Relaxed structures from a DFT study of Ag on Si's site in Si (Fd-3m)

They can include metastable forms and reference structures, such as a clean host or a free molecule. Learned potentials proposed many of the starting structures, and made any amorphous part.

The perfect supercell (Si216), relaxed in DD-r2SCAN:
216
Lattice="16.3327 0 0 0 0 16.3327 0 -16.3327 0" pbc="T T T"
Si 0.681 -15.652 0.681
Si 6.125 -15.652 0.681
Si 11.569 -15.652 0.681
Si 3.403 -12.93 0.681
Si 8.847 -12.93 0.681
Si 14.291 -12.93 0.681
Si 0.681 -10.208 0.681
Si 6.125 -10.208 0.681
Si 11.569 -10.208 0.681
Si 3.403 -7.486 0.681
Si 8.847 -7.486 0.681
Si 14.291 -7.486 0.681
Si 0.681 -4.764 0.681
Si 6.125 -4.764 0.681
Si 11.569 -4.764 0.681
Si 3.403 -2.042 0.681
Si 8.847 -2.042 0.681
Si 14.291 -2.042 0.681
Si 4.764 -14.291 2.042
Si 10.208 -14.291 2.042
Si 15.652 -14.291 2.042
Si 2.042 -11.569 2.042
Si 7.486 -11.569 2.042
Si 12.93 -11.569 2.042
Si 4.764 -8.847 2.042
Si 10.208 -8.847 2.042
Si 15.652 -8.847 2.042
Si 2.042 -6.125 2.042
Si 7.486 -6.125 2.042
Si 12.93 -6.125 2.042
Si 4.764 -3.403 2.042
Si 10.208 -3.403 2.042
Si 15.652 -3.403 2.042
Si 2.042 -0.681 2.042
Si 7.486 -0.681 2.042
Si 12.93 -0.681 2.042
Si 3.403 -15.652 3.403
Si 8.847 -15.652 3.403
Si 14.291 -15.652 3.403
Si 0.681 -12.93 3.403
Si 6.125 -12.93 3.403
Si 11.569 -12.93 3.403
Si 3.403 -10.208 3.403
Si 8.847 -10.208 3.403
Si 14.291 -10.208 3.403
Si 0.681 -7.486 3.403
Si 6.125 -7.486 3.403
Si 11.569 -7.486 3.403
Si 3.403 -4.764 3.403
Si 8.847 -4.764 3.403
Si 14.291 -4.764 3.403
Si 0.681 -2.042 3.403
Si 6.125 -2.042 3.403
Si 11.569 -2.042 3.403
Si 2.042 -14.291 4.764
Si 7.486 -14.291 4.764
Si 12.93 -14.291 4.764
Si 4.764 -11.569 4.764
Si 10.208 -11.569 4.764
Si 15.652 -11.569 4.764
Si 2.042 -8.847 4.764
Si 7.486 -8.847 4.764
Si 12.93 -8.847 4.764
Si 4.764 -6.125 4.764
Si 10.208 -6.125 4.764
Si 15.652 -6.125 4.764
Si 2.042 -3.403 4.764
Si 7.486 -3.403 4.764
Si 12.93 -3.403 4.764
Si 4.764 -0.681 4.764
Si 10.208 -0.681 4.764
Si 15.652 -0.681 4.764
Si 0.681 -15.652 6.125
Si 6.125 -15.652 6.125
Si 11.569 -15.652 6.125
Si 3.403 -12.93 6.125
Si 8.847 -12.93 6.125
Si 14.291 -12.93 6.125
Si 0.681 -10.208 6.125
Si 6.125 -10.208 6.125
Si 11.569 -10.208 6.125
Si 3.403 -7.486 6.125
Si 8.847 -7.486 6.125
Si 14.291 -7.486 6.125
Si 0.681 -4.764 6.125
Si 6.125 -4.764 6.125
Si 11.569 -4.764 6.125
Si 3.403 -2.042 6.125
Si 8.847 -2.042 6.125
Si 14.291 -2.042 6.125
Si 4.764 -14.291 7.486
Si 10.208 -14.291 7.486
Si 15.652 -14.291 7.486
Si 2.042 -11.569 7.486
Si 7.486 -11.569 7.486
Si 12.93 -11.569 7.486
Si 4.764 -8.847 7.486
Si 10.208 -8.847 7.486
Si 15.652 -8.847 7.486
Si 2.042 -6.125 7.486
Si 7.486 -6.125 7.486
Si 12.93 -6.125 7.486
Si 4.764 -3.403 7.486
Si 10.208 -3.403 7.486
Si 15.652 -3.403 7.486
Si 2.042 -0.681 7.486
Si 7.486 -0.681 7.486
Si 12.93 -0.681 7.486
Si 3.403 -15.652 8.847
Si 8.847 -15.652 8.847
Si 14.291 -15.652 8.847
Si 0.681 -12.93 8.847
Si 6.125 -12.93 8.847
Si 11.569 -12.93 8.847
Si 3.403 -10.208 8.847
Si 8.847 -10.208 8.847
Si 14.291 -10.208 8.847
Si 0.681 -7.486 8.847
Si 6.125 -7.486 8.847
Si 11.569 -7.486 8.847
Si 3.403 -4.764 8.847
Si 8.847 -4.764 8.847
Si 14.291 -4.764 8.847
Si 0.681 -2.042 8.847
Si 6.125 -2.042 8.847
Si 11.569 -2.042 8.847
Si 2.042 -14.291 10.208
Si 7.486 -14.291 10.208
Si 12.93 -14.291 10.208
Si 4.764 -11.569 10.208
Si 10.208 -11.569 10.208
Si 15.652 -11.569 10.208
Si 2.042 -8.847 10.208
Si 7.486 -8.847 10.208
Si 12.93 -8.847 10.208
Si 4.764 -6.125 10.208
Si 10.208 -6.125 10.208
Si 15.652 -6.125 10.208
Si 2.042 -3.403 10.208
Si 7.486 -3.403 10.208
Si 12.93 -3.403 10.208
Si 4.764 -0.681 10.208
Si 10.208 -0.681 10.208
Si 15.652 -0.681 10.208
Si 0.681 -15.652 11.569
Si 6.125 -15.652 11.569
Si 11.569 -15.652 11.569
Si 3.403 -12.93 11.569
Si 8.847 -12.93 11.569
Si 14.291 -12.93 11.569
Si 0.681 -10.208 11.569
Si 6.125 -10.208 11.569
Si 11.569 -10.208 11.569
Si 3.403 -7.486 11.569
Si 8.847 -7.486 11.569
Si 14.291 -7.486 11.569
Si 0.681 -4.764 11.569
Si 6.125 -4.764 11.569
Si 11.569 -4.764 11.569
Si 3.403 -2.042 11.569
Si 8.847 -2.042 11.569
Si 14.291 -2.042 11.569
Si 4.764 -14.291 12.93
Si 10.208 -14.291 12.93
Si 15.652 -14.291 12.93
Si 2.042 -11.569 12.93
Si 7.486 -11.569 12.93
Si 12.93 -11.569 12.93
Si 4.764 -8.847 12.93
Si 10.208 -8.847 12.93
Si 15.652 -8.847 12.93
Si 2.042 -6.125 12.93
Si 7.486 -6.125 12.93
Si 12.93 -6.125 12.93
Si 4.764 -3.403 12.93
Si 10.208 -3.403 12.93
Si 15.652 -3.403 12.93
Si 2.042 -0.681 12.93
Si 7.486 -0.681 12.93
Si 12.93 -0.681 12.93
Si 3.403 -15.652 14.291
Si 8.847 -15.652 14.291
Si 14.291 -15.652 14.291
Si 0.681 -12.93 14.291
Si 6.125 -12.93 14.291
Si 11.569 -12.93 14.291
Si 3.403 -10.208 14.291
Si 8.847 -10.208 14.291
Si 14.291 -10.208 14.291
Si 0.681 -7.486 14.291
Si 6.125 -7.486 14.291
Si 11.569 -7.486 14.291
Si 3.403 -4.764 14.291
Si 8.847 -4.764 14.291
Si 14.291 -4.764 14.291
Si 0.681 -2.042 14.291
Si 6.125 -2.042 14.291
Si 11.569 -2.042 14.291
Si 2.042 -14.291 15.652
Si 7.486 -14.291 15.652
Si 12.93 -14.291 15.652
Si 4.764 -11.569 15.652
Si 10.208 -11.569 15.652
Si 15.652 -11.569 15.652
Si 2.042 -8.847 15.652
Si 7.486 -8.847 15.652
Si 12.93 -8.847 15.652
Si 4.764 -6.125 15.652
Si 10.208 -6.125 15.652
Si 15.652 -6.125 15.652
Si 2.042 -3.403 15.652
Si 7.486 -3.403 15.652
Si 12.93 -3.403 15.652
Si 4.764 -0.681 15.652
Si 10.208 -0.681 15.652
Si 15.652 -0.681 15.652

The perfect supercell (Si216), relaxed in HISS:
216
Lattice="16.3327 0 0 0 0 16.3327 0 -16.3327 0" pbc="T T T"
Si 0.681 -15.652 0.681
Si 6.125 -15.652 0.681
Si 11.569 -15.652 0.681
Si 3.403 -12.93 0.681
Si 8.847 -12.93 0.681
Si 14.291 -12.93 0.681
Si 0.681 -10.208 0.681
Si 6.125 -10.208 0.681
Si 11.569 -10.208 0.681
Si 3.403 -7.486 0.681
Si 8.847 -7.486 0.681
Si 14.291 -7.486 0.681
Si 0.681 -4.764 0.681
Si 6.125 -4.764 0.681
Si 11.569 -4.764 0.681
Si 3.403 -2.042 0.681
Si 8.847 -2.042 0.681
Si 14.291 -2.042 0.681
Si 4.764 -14.291 2.042
Si 10.208 -14.291 2.042
Si 15.652 -14.291 2.042
Si 2.042 -11.569 2.042
Si 7.486 -11.569 2.042
Si 12.93 -11.569 2.042
Si 4.764 -8.847 2.042
Si 10.208 -8.847 2.042
Si 15.652 -8.847 2.042
Si 2.042 -6.125 2.042
Si 7.486 -6.125 2.042
Si 12.93 -6.125 2.042
Si 4.764 -3.403 2.042
Si 10.208 -3.403 2.042
Si 15.652 -3.403 2.042
Si 2.042 -0.681 2.042
Si 7.486 -0.681 2.042
Si 12.93 -0.681 2.042
Si 3.403 -15.652 3.403
Si 8.847 -15.652 3.403
Si 14.291 -15.652 3.403
Si 0.681 -12.93 3.403
Si 6.125 -12.93 3.403
Si 11.569 -12.93 3.403
Si 3.403 -10.208 3.403
Si 8.847 -10.208 3.403
Si 14.291 -10.208 3.403
Si 0.681 -7.486 3.403
Si 6.125 -7.486 3.403
Si 11.569 -7.486 3.403
Si 3.403 -4.764 3.403
Si 8.847 -4.764 3.403
Si 14.291 -4.764 3.403
Si 0.681 -2.042 3.403
Si 6.125 -2.042 3.403
Si 11.569 -2.042 3.403
Si 2.042 -14.291 4.764
Si 7.486 -14.291 4.764
Si 12.93 -14.291 4.764
Si 4.764 -11.569 4.764
Si 10.208 -11.569 4.764
Si 15.652 -11.569 4.764
Si 2.042 -8.847 4.764
Si 7.486 -8.847 4.764
Si 12.93 -8.847 4.764
Si 4.764 -6.125 4.764
Si 10.208 -6.125 4.764
Si 15.652 -6.125 4.764
Si 2.042 -3.403 4.764
Si 7.486 -3.403 4.764
Si 12.93 -3.403 4.764
Si 4.764 -0.681 4.764
Si 10.208 -0.681 4.764
Si 15.652 -0.681 4.764
Si 0.681 -15.652 6.125
Si 6.125 -15.652 6.125
Si 11.569 -15.652 6.125
Si 3.403 -12.93 6.125
Si 8.847 -12.93 6.125
Si 14.291 -12.93 6.125
Si 0.681 -10.208 6.125
Si 6.125 -10.208 6.125
Si 11.569 -10.208 6.125
Si 3.403 -7.486 6.125
Si 8.847 -7.486 6.125
Si 14.291 -7.486 6.125
Si 0.681 -4.764 6.125
Si 6.125 -4.764 6.125
Si 11.569 -4.764 6.125
Si 3.403 -2.042 6.125
Si 8.847 -2.042 6.125
Si 14.291 -2.042 6.125
Si 4.764 -14.291 7.486
Si 10.208 -14.291 7.486
Si 15.652 -14.291 7.486
Si 2.042 -11.569 7.486
Si 7.486 -11.569 7.486
Si 12.93 -11.569 7.486
Si 4.764 -8.847 7.486
Si 10.208 -8.847 7.486
Si 15.652 -8.847 7.486
Si 2.042 -6.125 7.486
Si 7.486 -6.125 7.486
Si 12.93 -6.125 7.486
Si 4.764 -3.403 7.486
Si 10.208 -3.403 7.486
Si 15.652 -3.403 7.486
Si 2.042 -0.681 7.486
Si 7.486 -0.681 7.486
Si 12.93 -0.681 7.486
Si 3.403 -15.652 8.847
Si 8.847 -15.652 8.847
Si 14.291 -15.652 8.847
Si 0.681 -12.93 8.847
Si 6.125 -12.93 8.847
Si 11.569 -12.93 8.847
Si 3.403 -10.208 8.847
Si 8.847 -10.208 8.847
Si 14.291 -10.208 8.847
Si 0.681 -7.486 8.847
Si 6.125 -7.486 8.847
Si 11.569 -7.486 8.847
Si 3.403 -4.764 8.847
Si 8.847 -4.764 8.847
Si 14.291 -4.764 8.847
Si 0.681 -2.042 8.847
Si 6.125 -2.042 8.847
Si 11.569 -2.042 8.847
Si 2.042 -14.291 10.208
Si 7.486 -14.291 10.208
Si 12.93 -14.291 10.208
Si 4.764 -11.569 10.208
Si 10.208 -11.569 10.208
Si 15.652 -11.569 10.208
Si 2.042 -8.847 10.208
Si 7.486 -8.847 10.208
Si 12.93 -8.847 10.208
Si 4.764 -6.125 10.208
Si 10.208 -6.125 10.208
Si 15.652 -6.125 10.208
Si 2.042 -3.403 10.208
Si 7.486 -3.403 10.208
Si 12.93 -3.403 10.208
Si 4.764 -0.681 10.208
Si 10.208 -0.681 10.208
Si 15.652 -0.681 10.208
Si 0.681 -15.652 11.569
Si 6.125 -15.652 11.569
Si 11.569 -15.652 11.569
Si 3.403 -12.93 11.569
Si 8.847 -12.93 11.569
Si 14.291 -12.93 11.569
Si 0.681 -10.208 11.569
Si 6.125 -10.208 11.569
Si 11.569 -10.208 11.569
Si 3.403 -7.486 11.569
Si 8.847 -7.486 11.569
Si 14.291 -7.486 11.569
Si 0.681 -4.764 11.569
Si 6.125 -4.764 11.569
Si 11.569 -4.764 11.569
Si 3.403 -2.042 11.569
Si 8.847 -2.042 11.569
Si 14.291 -2.042 11.569
Si 4.764 -14.291 12.93
Si 10.208 -14.291 12.93
Si 15.652 -14.291 12.93
Si 2.042 -11.569 12.93
Si 7.486 -11.569 12.93
Si 12.93 -11.569 12.93
Si 4.764 -8.847 12.93
Si 10.208 -8.847 12.93
Si 15.652 -8.847 12.93
Si 2.042 -6.125 12.93
Si 7.486 -6.125 12.93
Si 12.93 -6.125 12.93
Si 4.764 -3.403 12.93
Si 10.208 -3.403 12.93
Si 15.652 -3.403 12.93
Si 2.042 -0.681 12.93
Si 7.486 -0.681 12.93
Si 12.93 -0.681 12.93
Si 3.403 -15.652 14.291
Si 8.847 -15.652 14.291
Si 14.291 -15.652 14.291
Si 0.681 -12.93 14.291
Si 6.125 -12.93 14.291
Si 11.569 -12.93 14.291
Si 3.403 -10.208 14.291
Si 8.847 -10.208 14.291
Si 14.291 -10.208 14.291
Si 0.681 -7.486 14.291
Si 6.125 -7.486 14.291
Si 11.569 -7.486 14.291
Si 3.403 -4.764 14.291
Si 8.847 -4.764 14.291
Si 14.291 -4.764 14.291
Si 0.681 -2.042 14.291
Si 6.125 -2.042 14.291
Si 11.569 -2.042 14.291
Si 2.042 -14.291 15.652
Si 7.486 -14.291 15.652
Si 12.93 -14.291 15.652
Si 4.764 -11.569 15.652
Si 10.208 -11.569 15.652
Si 15.652 -11.569 15.652
Si 2.042 -8.847 15.652
Si 7.486 -8.847 15.652
Si 12.93 -8.847 15.652
Si 4.764 -6.125 15.652
Si 10.208 -6.125 15.652
Si 15.652 -6.125 15.652
Si 2.042 -3.403 15.652
Si 7.486 -3.403 15.652
Si 12.93 -3.403 15.652
Si 4.764 -0.681 15.652
Si 10.208 -0.681 15.652
Si 15.652 -0.681 15.652

The perfect supercell (Si216), relaxed in r2SCAN:
216
Lattice="16.3327 0 0 0 0 16.3327 0 -16.3327 0" pbc="T T T"
Si 0.681 -15.652 0.681
Si 6.125 -15.652 0.681
Si 11.569 -15.652 0.681
Si 3.403 -12.93 0.681
Si 8.847 -12.93 0.681
Si 14.291 -12.93 0.681
Si 0.681 -10.208 0.681
Si 6.125 -10.208 0.681
Si 11.569 -10.208 0.681
Si 3.403 -7.486 0.681
Si 8.847 -7.486 0.681
Si 14.291 -7.486 0.681
Si 0.681 -4.764 0.681
Si 6.125 -4.764 0.681
Si 11.569 -4.764 0.681
Si 3.403 -2.042 0.681
Si 8.847 -2.042 0.681
Si 14.291 -2.042 0.681
Si 4.764 -14.291 2.042
Si 10.208 -14.291 2.042
Si 15.652 -14.291 2.042
Si 2.042 -11.569 2.042
Si 7.486 -11.569 2.042
Si 12.93 -11.569 2.042
Si 4.764 -8.847 2.042
Si 10.208 -8.847 2.042
Si 15.652 -8.847 2.042
Si 2.042 -6.125 2.042
Si 7.486 -6.125 2.042
Si 12.93 -6.125 2.042
Si 4.764 -3.403 2.042
Si 10.208 -3.403 2.042
Si 15.652 -3.403 2.042
Si 2.042 -0.681 2.042
Si 7.486 -0.681 2.042
Si 12.93 -0.681 2.042
Si 3.403 -15.652 3.403
Si 8.847 -15.652 3.403
Si 14.291 -15.652 3.403
Si 0.681 -12.93 3.403
Si 6.125 -12.93 3.403
Si 11.569 -12.93 3.403
Si 3.403 -10.208 3.403
Si 8.847 -10.208 3.403
Si 14.291 -10.208 3.403
Si 0.681 -7.486 3.403
Si 6.125 -7.486 3.403
Si 11.569 -7.486 3.403
Si 3.403 -4.764 3.403
Si 8.847 -4.764 3.403
Si 14.291 -4.764 3.403
Si 0.681 -2.042 3.403
Si 6.125 -2.042 3.403
Si 11.569 -2.042 3.403
Si 2.042 -14.291 4.764
Si 7.486 -14.291 4.764
Si 12.93 -14.291 4.764
Si 4.764 -11.569 4.764
Si 10.208 -11.569 4.764
Si 15.652 -11.569 4.764
Si 2.042 -8.847 4.764
Si 7.486 -8.847 4.764
Si 12.93 -8.847 4.764
Si 4.764 -6.125 4.764
Si 10.208 -6.125 4.764
Si 15.652 -6.125 4.764
Si 2.042 -3.403 4.764
Si 7.486 -3.403 4.764
Si 12.93 -3.403 4.764
Si 4.764 -0.681 4.764
Si 10.208 -0.681 4.764
Si 15.652 -0.681 4.764
Si 0.681 -15.652 6.125
Si 6.125 -15.652 6.125
Si 11.569 -15.652 6.125
Si 3.403 -12.93 6.125
Si 8.847 -12.93 6.125
Si 14.291 -12.93 6.125
Si 0.681 -10.208 6.125
Si 6.125 -10.208 6.125
Si 11.569 -10.208 6.125
Si 3.403 -7.486 6.125
Si 8.847 -7.486 6.125
Si 14.291 -7.486 6.125
Si 0.681 -4.764 6.125
Si 6.125 -4.764 6.125
Si 11.569 -4.764 6.125
Si 3.403 -2.042 6.125
Si 8.847 -2.042 6.125
Si 14.291 -2.042 6.125
Si 4.764 -14.291 7.486
Si 10.208 -14.291 7.486
Si 15.652 -14.291 7.486
Si 2.042 -11.569 7.486
Si 7.486 -11.569 7.486
Si 12.93 -11.569 7.486
Si 4.764 -8.847 7.486
Si 10.208 -8.847 7.486
Si 15.652 -8.847 7.486
Si 2.042 -6.125 7.486
Si 7.486 -6.125 7.486
Si 12.93 -6.125 7.486
Si 4.764 -3.403 7.486
Si 10.208 -3.403 7.486
Si 15.652 -3.403 7.486
Si 2.042 -0.681 7.486
Si 7.486 -0.681 7.486
Si 12.93 -0.681 7.486
Si 3.403 -15.652 8.847
Si 8.847 -15.652 8.847
Si 14.291 -15.652 8.847
Si 0.681 -12.93 8.847
Si 6.125 -12.93 8.847
Si 11.569 -12.93 8.847
Si 3.403 -10.208 8.847
Si 8.847 -10.208 8.847
Si 14.291 -10.208 8.847
Si 0.681 -7.486 8.847
Si 6.125 -7.486 8.847
Si 11.569 -7.486 8.847
Si 3.403 -4.764 8.847
Si 8.847 -4.764 8.847
Si 14.291 -4.764 8.847
Si 0.681 -2.042 8.847
Si 6.125 -2.042 8.847
Si 11.569 -2.042 8.847
Si 2.042 -14.291 10.208
Si 7.486 -14.291 10.208
Si 12.93 -14.291 10.208
Si 4.764 -11.569 10.208
Si 10.208 -11.569 10.208
Si 15.652 -11.569 10.208
Si 2.042 -8.847 10.208
Si 7.486 -8.847 10.208
Si 12.93 -8.847 10.208
Si 4.764 -6.125 10.208
Si 10.208 -6.125 10.208
Si 15.652 -6.125 10.208
Si 2.042 -3.403 10.208
Si 7.486 -3.403 10.208
Si 12.93 -3.403 10.208
Si 4.764 -0.681 10.208
Si 10.208 -0.681 10.208
Si 15.652 -0.681 10.208
Si 0.681 -15.652 11.569
Si 6.125 -15.652 11.569
Si 11.569 -15.652 11.569
Si 3.403 -12.93 11.569
Si 8.847 -12.93 11.569
Si 14.291 -12.93 11.569
Si 0.681 -10.208 11.569
Si 6.125 -10.208 11.569
Si 11.569 -10.208 11.569
Si 3.403 -7.486 11.569
Si 8.847 -7.486 11.569
Si 14.291 -7.486 11.569
Si 0.681 -4.764 11.569
Si 6.125 -4.764 11.569
Si 11.569 -4.764 11.569
Si 3.403 -2.042 11.569
Si 8.847 -2.042 11.569
Si 14.291 -2.042 11.569
Si 4.764 -14.291 12.93
Si 10.208 -14.291 12.93
Si 15.652 -14.291 12.93
Si 2.042 -11.569 12.93
Si 7.486 -11.569 12.93
Si 12.93 -11.569 12.93
Si 4.764 -8.847 12.93
Si 10.208 -8.847 12.93
Si 15.652 -8.847 12.93
Si 2.042 -6.125 12.93
Si 7.486 -6.125 12.93
Si 12.93 -6.125 12.93
Si 4.764 -3.403 12.93
Si 10.208 -3.403 12.93
Si 15.652 -3.403 12.93
Si 2.042 -0.681 12.93
Si 7.486 -0.681 12.93
Si 12.93 -0.681 12.93
Si 3.403 -15.652 14.291
Si 8.847 -15.652 14.291
Si 14.291 -15.652 14.291
Si 0.681 -12.93 14.291
Si 6.125 -12.93 14.291
Si 11.569 -12.93 14.291
Si 3.403 -10.208 14.291
Si 8.847 -10.208 14.291
Si 14.291 -10.208 14.291
Si 0.681 -7.486 14.291
Si 6.125 -7.486 14.291
Si 11.569 -7.486 14.291
Si 3.403 -4.764 14.291
Si 8.847 -4.764 14.291
Si 14.291 -4.764 14.291
Si 0.681 -2.042 14.291
Si 6.125 -2.042 14.291
Si 11.569 -2.042 14.291
Si 2.042 -14.291 15.652
Si 7.486 -14.291 15.652
Si 12.93 -14.291 15.652
Si 4.764 -11.569 15.652
Si 10.208 -11.569 15.652
Si 15.652 -11.569 15.652
Si 2.042 -8.847 15.652
Si 7.486 -8.847 15.652
Si 12.93 -8.847 15.652
Si 4.764 -6.125 15.652
Si 10.208 -6.125 15.652
Si 15.652 -6.125 15.652
Si 2.042 -3.403 15.652
Si 7.486 -3.403 15.652
Si 12.93 -3.403 15.652
Si 4.764 -0.681 15.652
Si 10.208 -0.681 15.652
Si 15.652 -0.681 15.652

A periodic cell (AgSi215, net moment 1 μB), relaxed in HSE06:
216
Lattice="16.3327 0 0 0 0 16.3327 0 -16.3327 0" pbc="T T T"
Si 0.681 -15.652 0.682
Si 6.125 -15.652 0.682
Si 11.569 -15.652 0.682
Si 3.403 -12.93 0.681
Si 8.847 -12.93 0.682
Si 14.292 -12.93 0.681
Si 0.68 -10.22 0.695
Si 6.125 -10.207 0.681
Si 11.569 -10.207 0.681
Si 3.415 -7.485 0.694
Si 8.847 -7.485 0.682
Si 14.28 -7.486 0.694
Si 0.682 -4.75 0.694
Si 6.124 -4.764 0.68
Si 11.569 -4.764 0.681
Si 3.402 -2.042 0.68
Si 8.847 -2.041 0.682
Si 14.292 -2.041 0.681
Si 4.764 -14.291 2.042
Si 10.208 -14.291 2.042
Si 15.652 -14.292 2.043
Si 7.486 -11.569 2.042
Si 12.931 -11.568 2.041
Si 10.207 -8.847 2.043
Si 15.654 -8.845 2.044
Si 2.04 -6.126 2.043
Si 7.486 -6.124 2.042
Si 4.763 -3.403 2.041
Si 10.208 -3.402 2.042
Si 2.042 -0.68 2.043
Si 7.486 -0.681 2.042
Si 12.93 -0.68 2.042
Si 2.042 -11.581 2.055
Si 4.776 -8.846 2.054
Si 12.918 -6.124 2.054
Si 15.652 -3.39 2.054
Si 3.404 -15.652 3.403
Si 8.847 -15.652 3.403
Si 14.29 -15.652 3.403
Si 0.679 -12.938 3.411
Si 6.125 -12.929 3.403
Si 11.57 -12.929 3.402
Si 3.403 -10.207 3.403
Si 8.847 -10.208 3.403
Si 14.292 -10.207 3.403
Si 0.681 -7.485 3.405
Si 6.133 -7.484 3.411
Si 11.561 -7.487 3.411
Si 3.402 -4.764 3.402
Si 8.847 -4.763 3.403
Si 14.292 -4.763 3.403
Si 0.682 -2.033 3.411
Si 6.124 -2.042 3.402
Si 11.569 -2.042 3.403
Si 2.043 -14.295 4.768
Si 7.486 -14.291 4.764
Si 12.929 -14.291 4.764
Si 4.764 -11.569 4.764
Si 10.208 -11.569 4.764
Si 15.652 -11.569 4.765
Si 2.042 -8.847 4.765
Si 7.489 -8.848 4.767
Si 12.929 -8.847 4.765
Si 4.764 -6.124 4.764
Si 10.204 -6.123 4.768
Si 15.652 -6.124 4.765
Si 2.042 -3.402 4.765
Si 7.486 -3.402 4.764
Si 12.93 -3.402 4.764
Si 4.764 -0.681 4.764
Si 10.208 -0.68 4.764
Si 15.651 -0.677 4.768
Si 0.681 -15.652 6.125
Si 6.125 -15.652 6.125
Si 11.569 -15.652 6.125
Si 3.404 -12.93 6.125
Si 8.847 -12.93 6.125
Si 14.291 -12.93 6.125
Si 0.681 -10.208 6.125
Si 6.125 -10.208 6.125
Si 11.569 -10.208 6.125
Si 3.404 -7.485 6.125
Si 8.846 -7.485 6.125
Si 14.29 -7.485 6.125
Si 0.681 -4.762 6.125
Si 6.125 -4.763 6.125
Si 11.569 -4.763 6.125
Si 3.404 -2.041 6.125
Si 8.847 -2.041 6.125
Si 14.29 -2.041 6.125
Si 4.764 -14.291 7.486
Si 10.208 -14.291 7.486
Si 15.65 -14.295 7.481
Si 2.042 -11.569 7.485
Si 7.486 -11.569 7.486
Si 12.93 -11.569 7.486
Si 4.765 -8.847 7.485
Si 10.203 -8.848 7.482
Si 15.652 -8.847 7.484
Si 2.042 -6.124 7.485
Si 7.489 -6.123 7.483
Si 12.929 -6.124 7.485
Si 4.764 -3.402 7.486
Si 10.208 -3.402 7.486
Si 15.652 -3.401 7.485
Si 2.043 -0.677 7.482
Si 7.486 -0.68 7.486
Si 12.929 -0.681 7.486
Si 3.404 -15.652 8.847
Si 8.847 -15.652 8.847
Si 14.291 -15.652 8.847
Si 0.683 -12.94 8.837
Si 6.124 -12.929 8.848
Si 11.57 -12.929 8.848
Si 3.403 -10.207 8.847
Si 8.847 -10.208 8.847
Si 14.292 -10.207 8.846
Si 0.681 -7.485 8.844
Si 6.133 -7.487 8.839
Si 11.559 -7.483 8.837
Si 3.403 -4.763 8.847
Si 8.847 -4.763 8.847
Si 14.292 -4.763 8.847
Si 0.679 -2.033 8.839
Si 6.125 -2.042 8.848
Si 11.57 -2.042 8.848
Si 2.042 -14.292 10.208
Si 7.486 -14.29 10.208
Si 12.93 -14.291 10.208
Si 4.763 -11.568 10.209
Si 10.208 -11.569 10.208
Si 15.651 -11.584 10.193
Si 2.042 -8.843 10.206
Si 7.486 -8.847 10.208
Si 12.916 -8.847 10.194
Si 4.776 -6.124 10.197
Si 10.207 -6.124 10.208
Si 15.655 -6.124 10.206
Si 2.042 -3.39 10.196
Si 7.486 -3.402 10.208
Si 12.931 -3.403 10.209
Si 4.764 -0.68 10.208
Si 10.208 -0.681 10.208
Si 15.652 -0.68 10.208
Si 0.681 -15.652 11.568
Si 6.125 -15.652 11.569
Si 11.569 -15.652 11.569
Si 3.403 -12.93 11.57
Si 8.847 -12.93 11.569
Si 14.292 -12.93 11.57
Si 0.687 -10.225 11.551
Si 6.124 -10.207 11.57
Si 11.569 -10.207 11.57
Si 3.415 -7.486 11.558
Si 8.847 -7.485 11.569
Si 14.274 -7.479 11.552
Si 6.125 -4.764 11.57
Si 11.569 -4.764 11.57
Si 0.68 -4.75 11.557
Si 3.403 -2.041 11.57
Si 8.847 -2.041 11.569
Si 14.292 -2.041 11.57
Si 15.566 -8.934 12.842
Si 4.765 -14.292 12.93
Si 10.203 -14.295 12.929
Si 15.652 -14.292 12.93
Si 2.042 -11.571 12.934
Si 7.486 -11.569 12.93
Si 12.916 -11.583 12.93
Si 4.765 -8.845 12.932
Si 10.206 -8.847 12.93
Si 2.104 -6.061 12.868
Si 7.487 -6.124 12.93
Si 12.928 -6.125 12.934
Si 4.776 -3.39 12.93
Si 10.207 -3.402 12.93
Si 15.654 -3.401 12.932
Si 2.042 -0.679 12.93
Si 7.489 -0.677 12.929
Si 12.929 -0.68 12.93
Si 3.404 -15.652 14.292
Si 8.846 -15.652 14.292
Si 14.29 -15.652 14.292
Si 0.681 -12.933 14.292
Si 6.133 -12.938 14.29
Si 11.559 -12.94 14.294
Si 3.415 -10.219 14.291
Si 8.847 -10.208 14.292
Si 14.274 -10.225 14.298
Ag 0.676 -7.49 14.287
Si 6.127 -7.485 14.292
Si 11.566 -7.485 14.292
Si 3.415 -4.751 14.292
Si 8.847 -4.763 14.292
Si 14.28 -4.751 14.291
Si 0.681 -2.039 14.292
Si 6.133 -2.033 14.293
Si 11.561 -2.033 14.29
Si 2.042 -14.292 15.653
Si 7.489 -14.294 15.654
Si 12.93 -14.292 15.653
Si 4.776 -11.58 15.653
Si 10.207 -11.569 15.653
Si 15.655 -11.571 15.653
Si 2.104 -8.909 15.716
Si 7.487 -8.847 15.653
Si 12.928 -8.843 15.652
Si 4.764 -6.126 15.651
Si 10.207 -6.124 15.653
Si 15.591 -6.061 15.716
Si 2.04 -3.402 15.651
Si 7.486 -3.402 15.653
Si 12.919 -3.39 15.653
Si 4.764 -0.68 15.653
Si 10.204 -0.677 15.654
Si 15.652 -0.679 15.653
